Relaxed structures from a DFT study of the gas-phase ligand exchange InCl3 + Al(C2H5)3 → In(C2H5)Cl2 + Al(C2H5)2Cl

They can include metastable forms and fragments. Learned potentials proposed many of the starting structures.

A free molecule (2 C, 2 Cl, 5 H and 1 In atoms, singlet), relaxed in ωB97X-D3(BJ):
10
pbc="F F F"
In -0.931 1.297 -0.507
C 0.684 0.21 0.343
H 0.79 0.564 1.381
H 1.596 0.527 -0.187
C 0.48 -1.305 0.275
H 1.33 -1.839 0.731
H -0.433 -1.618 0.807
H 0.384 -1.659 -0.763
Cl -1.097 3.594 -0.72
Cl -2.804 0.228 -1.36

The products' complex (1 Al, 6 C, 3 Cl, 15 H and 1 In atoms, singlet), relaxed in ωB97X-D3(BJ):
26
pbc="F F F"
In 2.1 0.832 -1.048
Cl -0.091 1.713 -0.182
Cl 2.64 2.25 -2.79
Cl 0.675 -0.924 -2.155
Al -0.949 -0.376 -0.625
C -0.571 -1.432 0.971
H 0.522 -1.5 1.117
H -0.903 -2.472 0.795
C -1.238 -0.874 2.239
H -2.335 -0.831 2.135
H -0.899 0.154 2.454
H -1.022 -1.481 3.134
C -2.637 -0.146 -1.562
H -3.391 0.216 -0.837
H -2.997 -1.143 -1.878
C -2.569 0.8 -2.771
H -2.246 1.811 -2.474
H -1.845 0.444 -3.522
H -3.542 0.904 -3.279
C 3.215 0.034 0.576
H 3.087 -1.059 0.535
H 4.278 0.245 0.384
C 2.767 0.598 1.927
H 3.347 0.153 2.752
H 2.903 1.69 1.981
H 1.703 0.393 2.122

The reactants' complex (1 Al, 6 C, 3 Cl, 15 H and 1 In atoms, singlet), relaxed in ωB97X-D3(BJ):
26
pbc="F F F"
In -1.761 2.129 1.051
Cl -2.994 2.671 -0.795
Cl -1.844 3.463 2.917
Cl -1.296 -0.123 1.546
Al 0.383 -0.468 -0.272
C 0.969 -2.272 0.226
H 0.099 -2.954 0.2
H 1.646 -2.648 -0.565
C 1.669 -2.362 1.591
H 1.981 -3.389 1.846
H 1.014 -2.014 2.408
H 2.574 -1.732 1.624
C 1.557 1.086 0.14
H 2.178 1.222 -0.765
H 2.261 0.871 0.959
C 0.84 2.405 0.431
H 0.02 2.594 -0.307
H 0.493 2.441 1.485
H 1.452 3.319 0.345
C -0.769 -0.162 -1.838
H -0.992 0.91 -1.992
H -0.141 -0.436 -2.709
C -2.072 -0.973 -1.879
H -2.626 -0.848 -2.826
H -1.881 -2.052 -1.753
H -2.759 -0.678 -1.068
